Relaxed structures: P-6m2 MoP(0001) on I-42d CdSnP2(110)

11 cells of MoP(0001) on 2 of CdSnP2(110), with [41-50] along [1-10]; the film is strained by +1.4% and −4.0% in the plane and +0.9% along its normal. The learned potential PET-MAD placed the film on the substrate, for up to three pairs of terminations. DFT then relaxed up to 6 Å on each side of the interface, with the rest of the substrate held and the rest of the film rigid, and the same atoms of each slab alone.

The interface (22 Cd, 44 Mo, 88 P and 22 Sn atoms), relaxed in r2SCAN+rVV10:
176
Lattice="4.8981 6.7749 0 -9.371 6.7749 0 0 0 48" pbc="T T F"
P -4.746 6.079 6.746
P 2.388 6.079 6.746
P -0.136 2.598 7.019
P -2.372 9.373 7.019
Cd -4.974 3.69 7.521
Cd 2.161 3.69 7.521
Sn -2.649 6.942 7.544
Sn 4.486 6.942 7.544
Cd -5.749 6.757 9.057
Cd 1.385 6.757 9.057
Sn -1.154 3.425 9.173
P -8.188 5.945 9.168
P -1.054 5.945 9.168
Sn -3.391 10.2 9.173
P -3.514 2.551 9.255
P -5.75 9.326 9.255
P 0.04 2.584 11.25
P -2.197 9.359 11.25
Cd -0.013 0.014 11.316
Sn 2.427 3.386 11.305
P -4.672 5.911 11.282
P 2.462 5.911 11.282
Cd -2.25 6.789 11.316
Sn 0.19 10.161 11.305
P -5.77 9.289 13.341
P 1.365 9.289 13.341
Cd -1.118 3.388 13.374
P -8.18 5.955 13.407
P -1.046 5.955 13.407
Sn -5.804 6.775 13.374
Sn 1.331 6.775 13.374
Cd -3.355 10.162 13.374
P -4.613 5.955 15.431
P 2.521 5.955 15.431
Sn 0 0 15.464
P 0.034 2.514 15.497
Cd -4.686 3.388 15.464
Cd 2.449 3.387 15.464
Sn -2.237 6.775 15.464
P -2.203 9.289 15.497
P -1.084 5.902 17.521
P -3.321 12.676 17.521
P -3.495 2.567 17.587
Sn -1.118 3.388 17.554
Cd -5.804 6.775 17.554
Cd 1.331 6.775 17.554
P -5.731 9.342 17.587
Sn -3.355 10.162 17.554
Cd 0 0 19.644
P 0.072 2.567 19.611
Sn -4.686 3.388 19.644
Sn 2.449 3.387 19.644
Cd -2.237 6.775 19.644
P -2.164 9.342 19.611
P -4.652 5.902 19.677
P 2.483 5.901 19.677
Cd -1.118 3.388 21.734
Sn -5.804 6.775 21.734
Sn 1.331 6.775 21.734
P -5.77 9.289 21.701
P 1.365 9.289 21.701
Cd -3.355 10.162 21.734
P -8.18 5.955 21.767
P -1.046 5.955 21.767
P 0.164 2.497 23.742
Sn -2.361 6.846 23.727
Cd -4.664 3.481 23.817
P 2.544 5.942 23.792
Sn -9.336 6.773 23.848
Cd -6.852 10.185 23.779
P -4.742 6.043 23.906
P -2.175 9.365 23.896
P -3.186 2.523 25.716
P -1.175 5.945 25.689
Sn -0.84 3.438 25.825
Cd 1.238 6.773 25.825
P -5.801 9.326 25.905
Sn -3.428 10.139 25.972
P -3.536 12.741 26.079
Cd -5.933 6.762 26.236
Cd 4.026 6.855 27.801
Cd -2.323 6.143 27.895
Sn -3.519 2.85 28.106
Sn -6.264 10.477 28.073
P -0.061 3.233 28.368
P -5.368 5.385 28.424
P 0.93 6.435 28.397
P -2.946 9.459 28.399
Mo -1.364 2.116 30.042
Mo -0.369 5.1 29.987
Mo 2.608 5.745 30.038
Mo -1.655 10.716 30.042
Mo 1.603 2.66 30.095
Mo -3.571 4.668 30.069
Mo -8.549 6.409 30.121
Mo -5.643 7.033 30.136
Mo -2.591 7.793 30.116
Mo 0.522 8.116 30.114
Mo -4.564 9.99 30.131
P -2.126 5.852 31.527
P 3.932 7.048 31.536
P -3.097 2.76 31.575
P -0.068 3.346 31.643
P 0.909 6.365 31.646
P -7.335 7.679 31.628
P -1.183 8.918 31.599
P -6.384 10.72 31.606
P -3.337 11.381 31.589
P -5.208 5.234 31.672
P -4.269 8.26 31.663
Mo -1.381 2.08 33.246
Mo -3.46 4.572 33.241
Mo -0.462 5.171 33.237
Mo 2.62 5.777 33.239
Mo -8.643 6.408 33.249
Mo 0.504 8.232 33.246
Mo 1.658 2.704 33.263
Mo -5.606 7.035 33.273
Mo -2.532 7.639 33.256
Mo -4.663 10.117 33.267
Mo -1.628 10.729 33.25
P -3.089 2.74 34.839
P -5.192 5.2 34.85
P -2.163 5.823 34.844
P 0.886 6.421 34.849
P -1.218 8.896 34.839
P -3.344 11.372 34.848
P -0.057 3.352 34.851
P 3.917 7.054 34.851
P -7.323 7.663 34.858
P -4.262 8.288 34.851
P -6.384 10.744 34.851
Mo -1.371 2.089 36.45
Mo 1.668 2.705 36.45
Mo -3.482 4.553 36.45
Mo -0.442 5.169 36.45
Mo 2.597 5.785 36.45
Mo -8.632 6.401 36.45
Mo -5.592 7.016 36.45
Mo -2.553 7.632 36.45
Mo 0.487 8.248 36.45
Mo -4.663 10.096 36.45
Mo -1.624 10.712 36.45
P -3.089 2.725 38.062
P -0.05 3.341 38.062
P -5.2 5.189 38.062
P -2.16 5.804 38.062
P 0.879 6.42 38.062
P 3.919 7.036 38.062
P -7.31 7.652 38.062
P -4.271 8.268 38.062
P -1.231 8.884 38.062
P -6.381 10.732 38.062
P -3.342 11.348 38.062
Mo -1.372 2.087 39.653
Mo 1.668 2.703 39.653
Mo -3.482 4.551 39.653
Mo -0.443 5.167 39.653
Mo 2.597 5.783 39.653
Mo -8.632 6.399 39.653
Mo -5.593 7.014 39.653
Mo -2.553 7.63 39.653
Mo 0.487 8.246 39.653
Mo -4.664 10.094 39.653
Mo -1.624 10.71 39.653
P -3.091 2.732 41.273
P -0.051 3.348 41.273
P -5.201 5.196 41.273
P -2.162 5.812 41.273
P 0.878 6.427 41.273
P 3.918 7.043 41.273
P -7.312 7.659 41.273
P -4.272 8.275 41.273
P -1.232 8.891 41.273
P -6.382 10.739 41.273
P -3.343 11.355 41.273

The strained slab of P-6m2 MoP(0001) alone (44 Mo and 44 P atoms), relaxed in r2SCAN+rVV10:
88
Lattice="4.8981 6.7749 0 -9.371 6.7749 0 0 0 25.6" pbc="T T F"
Mo -1.384 2.095 7.248
Mo 1.656 2.71 7.248
Mo -3.494 4.558 7.248
Mo -0.455 5.174 7.248
Mo 2.585 5.79 7.248
Mo -8.644 6.406 7.248
Mo -5.605 7.022 7.248
Mo -2.565 7.638 7.248
Mo 0.475 8.254 7.248
Mo -4.675 10.101 7.248
Mo -1.636 10.717 7.248
P -3.1 2.76 8.662
P -0.06 3.376 8.662
P -5.21 5.224 8.662
P -2.17 5.84 8.662
P 0.869 6.456 8.662
P 3.909 7.072 8.662
P -7.32 7.688 8.662
P -4.281 8.304 8.662
P -1.241 8.919 8.662
P -6.391 10.767 8.662
P -3.352 11.383 8.662
Mo -1.385 2.115 10.349
Mo 1.655 2.731 10.349
Mo -3.495 4.579 10.349
Mo -0.456 5.195 10.349
Mo 2.584 5.811 10.349
Mo -8.645 6.426 10.349
Mo -5.606 7.042 10.349
Mo -2.566 7.658 10.349
Mo 0.474 8.274 10.349
Mo -4.676 10.122 10.349
Mo -1.637 10.738 10.349
P -3.107 2.757 11.937
P -0.067 3.373 11.937
P -5.217 5.221 11.937
P -2.177 5.836 11.937
P 0.862 6.452 11.937
P 3.902 7.068 11.937
P -7.327 7.684 11.937
P -4.288 8.3 11.937
P -1.248 8.916 11.937
P -6.398 10.764 11.937
P -3.358 11.38 11.937
Mo -1.388 2.11 13.553
Mo 1.651 2.726 13.553
Mo -3.499 4.574 13.553
Mo -0.459 5.19 13.553
Mo 2.581 5.806 13.553
Mo -8.649 6.422 13.553
Mo -5.609 7.037 13.553
Mo -2.57 7.653 13.553
Mo 0.47 8.269 13.553
Mo -4.68 10.117 13.553
Mo -1.64 10.733 13.553
P -3.106 2.746 15.166
P -0.067 3.362 15.166
P -5.217 5.21 15.166
P -2.177 5.826 15.166
P 0.863 6.441 15.166
P 3.902 7.057 15.166
P -7.327 7.673 15.166
P -4.288 8.289 15.166
P -1.248 8.905 15.166
P -6.398 10.753 15.166
P -3.358 11.369 15.166
Mo -1.389 2.108 16.756
Mo 1.651 2.724 16.756
Mo -3.499 4.572 16.756
Mo -0.46 5.188 16.756
Mo 2.58 5.804 16.756
Mo -8.649 6.42 16.756
Mo -5.61 7.035 16.756
Mo -2.57 7.651 16.756
Mo 0.47 8.267 16.756
Mo -4.68 10.115 16.756
Mo -1.641 10.731 16.756
P -3.108 2.753 18.376
P -0.068 3.369 18.376
P -5.218 5.217 18.376
P -2.178 5.833 18.376
P 0.861 6.449 18.376
P 3.901 7.064 18.376
P -7.329 7.68 18.376
P -4.289 8.296 18.376
P -1.249 8.912 18.376
P -6.399 10.76 18.376
P -3.36 11.376 18.376
